Relaxed structures from a DFT study of NiCp(NO) adsorbed on Al/Ni-terminated NiAl(110)

They can include metastable forms and reference structures, such as a clean host or a free molecule. Learned potentials proposed many of the starting structures, and made any amorphous part.

A slab (Al32C5H5NNi33O), relaxed in rev-vdW-DF2 with the first 32 atoms held:
77
Lattice="9.9787 0 0 -3.3262 9.408 0 0 0 22.5" pbc="T T F"
Ni 0 0 6
Al 2.495 0 6
Ni 4.989 0 6
Al 7.484 0 6
Al -0.832 2.352 6
Ni 1.663 2.352 6
Al 4.158 2.352 6
Ni 6.652 2.352 6
Ni -1.663 4.704 6
Al 0.832 4.704 6
Ni 3.326 4.704 6
Al 5.821 4.704 6
Al -2.495 7.056 6
Ni 0 7.056 6
Al 2.495 7.056 6
Ni 4.989 7.056 6
Al 0.832 1.176 8.037
Ni 3.326 1.176 8.037
Al 5.821 1.176 8.037
Ni 8.316 1.176 8.037
Ni 0 3.528 8.037
Al 2.495 3.528 8.037
Ni 4.989 3.528 8.037
Al 7.484 3.528 8.037
Al -0.832 5.88 8.037
Ni 1.663 5.88 8.037
Al 4.158 5.88 8.037
Ni 6.653 5.88 8.037
Ni -1.663 8.232 8.037
Al 0.832 8.232 8.037
Ni 3.326 8.232 8.037
Al 5.821 8.232 8.037
Ni 4.974 0 10.039
Ni 9.974 0 10.027
Al 9.141 2.342 10.031
Al 4.149 2.361 10.039
Ni 6.665 2.359 10.008
Al 5.816 4.714 10.04
Ni 8.294 4.698 10.012
Al -2.496 7.061 10.034
Al -0.848 9.405 10.04
Al 7.479 0.01 10.056
Ni 1.656 2.364 10.062
Al 0.821 4.696 10.076
Ni 3.304 4.708 10.128
Ni 0.017 7.06 10.059
Al 2.506 7.077 10.058
Ni 4.967 7.069 10.07
Ni 3.31 1.158 11.943
Ni 5.037 3.497 11.912
Ni 8.319 1.198 11.98
Ni -0.063 3.458 11.951
Ni 6.691 5.906 11.968
Ni 1.578 5.97 11.97
Ni -1.687 8.231 11.964
Ni 3.343 8.309 12.01
Al 5.822 1.202 12.122
Al -0.862 5.865 12.122
Al 0.822 1.156 12.181
Al 7.475 3.535 12.173
Al 4.289 5.882 12.189
Al 0.799 8.281 12.204
Al 5.82 8.259 12.177
Al 2.494 3.439 12.313
N 2.81 5.599 13.335
O 2.576 4.328 13.921
Ni 2.093 7.142 14.043
H 4.047 0.173 14.816
C 1.24 8.698 15.184
H 3.39 9.374 15.259
C 2.65 8.6 15.445
H -0.442 7.245 15.531
C 0.618 7.474 15.606
C 2.897 7.302 15.968
C 1.637 6.609 16.062
H 3.868 6.891 16.234
H 1.511 5.575 16.373

A slab (Al32C5H5NNi33O), relaxed in rev-vdW-DF2 with the first 32 atoms held:
77
Lattice="9.9787 0 0 -3.3262 9.408 0 0 0 22.5" pbc="T T F"
Ni 0 0 6
Al 2.495 0 6
Ni 4.989 0 6
Al 7.484 0 6
Al -0.832 2.352 6
Ni 1.663 2.352 6
Al 4.158 2.352 6
Ni 6.652 2.352 6
Ni -1.663 4.704 6
Al 0.832 4.704 6
Ni 3.326 4.704 6
Al 5.821 4.704 6
Al -2.495 7.056 6
Ni 0 7.056 6
Al 2.495 7.056 6
Ni 4.989 7.056 6
Al 0.832 1.176 8.037
Ni 3.326 1.176 8.037
Al 5.821 1.176 8.037
Ni 8.316 1.176 8.037
Ni 0 3.528 8.037
Al 2.495 3.528 8.037
Ni 4.989 3.528 8.037
Al 7.484 3.528 8.037
Al -0.832 5.88 8.037
Ni 1.663 5.88 8.037
Al 4.158 5.88 8.037
Ni 6.653 5.88 8.037
Ni -1.663 8.232 8.037
Al 0.832 8.232 8.037
Ni 3.326 8.232 8.037
Al 5.821 8.232 8.037
Al 4.102 2.292 9.946
Ni -0.012 0.031 10.016
Al 2.495 0.004 10.044
Al 9.126 2.36 10.037
Al 2.525 7.05 10.035
Al -2.463 7.093 10.037
Ni 0.04 7.061 10.019
Ni 1.683 9.383 10.03
Al 7.494 0.001 10.054
Ni 1.643 2.37 10.061
Ni 6.624 2.373 10.095
Al 0.832 4.705 10.058
Ni 3.334 4.686 10.1
Al 5.833 4.721 10.122
Ni 8.3 4.705 10.094
Ni 5.018 7.028 10.11
Ni 4.873 3.208 11.869
Ni 3.312 1.147 11.981
Ni 8.308 1.212 11.989
Ni -0.064 3.524 11.977
Ni 1.719 5.889 11.957
Ni 3.354 8.218 11.989
Ni -1.596 8.303 11.996
Ni 6.892 6.157 12.063
Al 5.848 1.078 12.192
Al 0.811 1.187 12.156
Al 7.453 3.546 12.249
Al -0.711 5.922 12.16
Al 4.168 5.918 12.215
Al 0.866 8.222 12.168
Al 5.847 8.313 12.176
Al 2.398 3.522 12.261
N 5.049 4.517 13.187
O 6.503 4.707 13.419
Ni 4.113 3.177 14.081
H 3.064 0.596 14.903
C 3.434 1.549 15.274
H 1.567 2.812 15.322
C 2.638 2.725 15.491
H 5.618 1.143 15.632
C 4.779 1.834 15.671
C 3.502 3.747 15.978
C 4.828 3.192 16.076
H 3.216 4.766 16.228
H 5.719 3.737 16.379

A slab (Al32C5H5NNi33O), relaxed in rev-vdW-DF2 with the first 32 atoms held:
77
Lattice="9.9787 0 0 -3.3262 9.408 0 0 0 22.5" pbc="T T F"
Ni 0 0 6
Al 2.495 0 6
Ni 4.989 0 6
Al 7.484 0 6
Al -0.832 2.352 6
Ni 1.663 2.352 6
Al 4.158 2.352 6
Ni 6.652 2.352 6
Ni -1.663 4.704 6
Al 0.832 4.704 6
Ni 3.326 4.704 6
Al 5.821 4.704 6
Al -2.495 7.056 6
Ni 0 7.056 6
Al 2.495 7.056 6
Ni 4.989 7.056 6
Al 0.832 1.176 8.037
Ni 3.326 1.176 8.037
Al 5.821 1.176 8.037
Ni 8.316 1.176 8.037
Ni 0 3.528 8.037
Al 2.495 3.528 8.037
Ni 4.989 3.528 8.037
Al 7.484 3.528 8.037
Al -0.832 5.88 8.037
Ni 1.663 5.88 8.037
Al 4.158 5.88 8.037
Ni 6.653 5.88 8.037
Ni -1.663 8.232 8.037
Al 0.832 8.232 8.037
Ni 3.326 8.232 8.037
Al 5.821 8.232 8.037
Al 2.535 7.129 9.945
Al 9.123 2.31 10.038
Al 4.144 2.369 10.037
Ni 6.62 2.353 10.016
Al -2.477 7.03 10.036
Ni 5.021 7.046 10.031
Al 4.155 9.407 10.044
Ni 6.662 9.368 10.019
Ni 4.966 0.013 10.061
Ni 1.658 2.365 10.094
Ni -1.626 4.686 10.111
Al 0.82 4.684 10.121
Ni 3.298 4.723 10.093
Al 5.825 4.695 10.054
Ni 0.021 7.053 10.1
Al -0.831 9.406 10.058
Ni 1.924 6.091 11.861
Ni 8.271 1.089 11.996
Ni 3.309 1.235 11.977
Ni 4.954 3.524 11.989
Ni 6.676 5.859 11.99
Ni -1.65 8.175 11.959
Ni 3.347 8.255 11.981
Ni -0.18 3.211 12.063
Al 0.832 1.048 12.16
Al 5.803 1.192 12.155
Al 2.469 3.549 12.247
Al 7.417 3.476 12.177
Al -0.859 5.857 12.219
Al 4.258 5.887 12.193
Al 5.842 8.203 12.169
Al 0.808 8.322 12.264
N 0.759 5.496 13.191
O 1.06 4.06 13.418
Ni 1.739 6.813 14.075
H 3.612 8.877 14.873
C 2.949 8.102 15.251
H 4.325 6.334 15.466
H 0.984 9.185 15.461
C 3.33 6.759 15.579
C 1.558 8.267 15.562
C 2.174 6.082 16.033
C 1.072 7.01 16.025
H 2.112 5.031 16.305
H 0.05 6.788 16.323

A slab (Al32C5H5NNi33O), relaxed in rev-vdW-DF2 with the first 32 atoms held:
77
Lattice="9.9787 0 0 -3.3262 9.408 0 0 0 22.5" pbc="T T F"
Ni 0 0 6
Al 2.495 0 6
Ni 4.989 0 6
Al 7.484 0 6
Al -0.832 2.352 6
Ni 1.663 2.352 6
Al 4.158 2.352 6
Ni 6.652 2.352 6
Ni -1.663 4.704 6
Al 0.832 4.704 6
Ni 3.326 4.704 6
Al 5.821 4.704 6
Al -2.495 7.056 6
Ni 0 7.056 6
Al 2.495 7.056 6
Ni 4.989 7.056 6
Al 0.832 1.176 8.037
Ni 3.326 1.176 8.037
Al 5.821 1.176 8.037
Ni 8.316 1.176 8.037
Ni 0 3.528 8.037
Al 2.495 3.528 8.037
Ni 4.989 3.528 8.037
Al 7.484 3.528 8.037
Al -0.832 5.88 8.037
Ni 1.663 5.88 8.037
Al 4.158 5.88 8.037
Ni 6.653 5.88 8.037
Ni -1.663 8.232 8.037
Al 0.832 8.232 8.037
Ni 3.326 8.232 8.037
Al 5.821 8.232 8.037
Al 2.501 0.009 10.031
Al -0.815 2.355 10.04
Ni 1.668 2.352 10.027
Ni 6.668 2.353 10.039
Al 0.833 4.699 10.033
Al 2.499 7.046 10.04
Ni 0.021 7.061 10.012
Ni 1.651 9.402 10.008
Al 4.166 9.399 10.039
Al 4.163 2.342 10.055
Ni 3.348 4.692 10.07
Al 5.81 4.683 10.058
Ni 8.298 4.699 10.06
Al -2.485 7.064 10.077
Ni 5.011 7.052 10.127
Ni -3.32 9.396 10.062
Ni 8.332 1.195 11.943
Ni 3.278 8.264 11.912
Ni 3.324 1.154 11.979
Ni 0.025 3.53 11.963
Ni 4.973 3.451 12.009
Ni 6.737 5.788 11.972
Ni 1.624 5.853 11.967
Ni -1.6 8.303 11.951
Al 5.822 1.15 12.121
Al -0.802 5.895 12.123
Al 0.842 1.196 12.18
Al 2.496 3.501 12.177
Al 7.517 3.479 12.207
Al 4.025 5.878 12.187
Al 0.841 8.225 12.173
Al 5.821 8.322 12.312
N 5.502 6.162 13.335
O 5.74 7.432 13.92
Ni 6.21 4.615 14.044
H 7.869 2.363 14.847
H 5.178 2.182 15.138
C 7.213 3.156 15.2
C 5.789 3.049 15.377
C 7.628 4.442 15.679
H -1.334 4.825 15.672
C 5.327 4.281 15.914
H 4.295 4.538 16.137
C 6.468 5.142 16.088
H 6.43 6.176 16.421

A slab (Al32C5H5NNi33O), relaxed in rev-vdW-DF2 with the first 32 atoms held:
77
Lattice="9.9787 0 0 -3.3262 9.408 0 0 0 22.5" pbc="T T F"
Ni 0 0 6
Al 2.495 0 6
Ni 4.989 0 6
Al 7.484 0 6
Al -0.832 2.352 6
Ni 1.663 2.352 6
Al 4.158 2.352 6
Ni 6.652 2.352 6
Ni -1.663 4.704 6
Al 0.832 4.704 6
Ni 3.326 4.704 6
Al 5.821 4.704 6
Al -2.495 7.056 6
Ni 0 7.056 6
Al 2.495 7.056 6
Ni 4.989 7.056 6
Al 0.832 1.176 8.037
Ni 3.326 1.176 8.037
Al 5.821 1.176 8.037
Ni 8.316 1.176 8.037
Ni 0 3.528 8.037
Al 2.495 3.528 8.037
Ni 4.989 3.528 8.037
Al 7.484 3.528 8.037
Al -0.832 5.88 8.037
Ni 1.663 5.88 8.037
Al 4.158 5.88 8.037
Ni 6.653 5.88 8.037
Ni -1.663 8.232 8.037
Al 0.832 8.232 8.037
Ni 3.326 8.232 8.037
Al 5.821 8.232 8.037
Al 2.532 7.128 9.947
Al 9.122 2.31 10.037
Al 4.143 2.37 10.036
Ni 6.619 2.353 10.015
Al -2.479 7.03 10.035
Ni 5.019 7.046 10.03
Al 4.154 9.407 10.044
Ni 6.66 9.369 10.018
Al 2.494 0 10.058
Ni 4.965 0.014 10.061
Ni 1.657 2.368 10.094
Ni -1.627 4.686 10.109
Al 0.82 4.688 10.123
Ni 3.296 4.724 10.096
Al 5.823 4.695 10.054
Ni 0.019 7.055 10.1
Ni 1.926 6.099 11.872
Ni 8.27 1.089 11.996
Ni 3.308 1.24 11.976
Ni 4.952 3.523 11.989
Ni 6.675 5.859 11.988
Ni -1.654 8.177 11.957
Ni 3.349 8.256 11.981
Ni -0.182 3.21 12.063
Al 0.832 1.049 12.16
Al 5.803 1.192 12.156
Al 7.416 3.476 12.175
Al 2.467 3.552 12.25
Al -0.866 5.859 12.214
Al 4.259 5.887 12.192
Al 5.841 8.203 12.168
Al 0.803 8.327 12.26
N 0.748 5.494 13.186
O 1.055 4.061 13.419
Ni 1.689 6.827 14.084
H 3.795 8.646 14.917
C 3.003 7.997 15.284
H 1.215 9.37 15.298
C 1.633 8.382 15.479
H 4.073 6.056 15.67
C 3.152 6.635 15.693
C 0.93 7.244 15.968
C 1.874 6.162 16.085
H -0.13 7.197 16.206
H 1.634 5.147 16.392
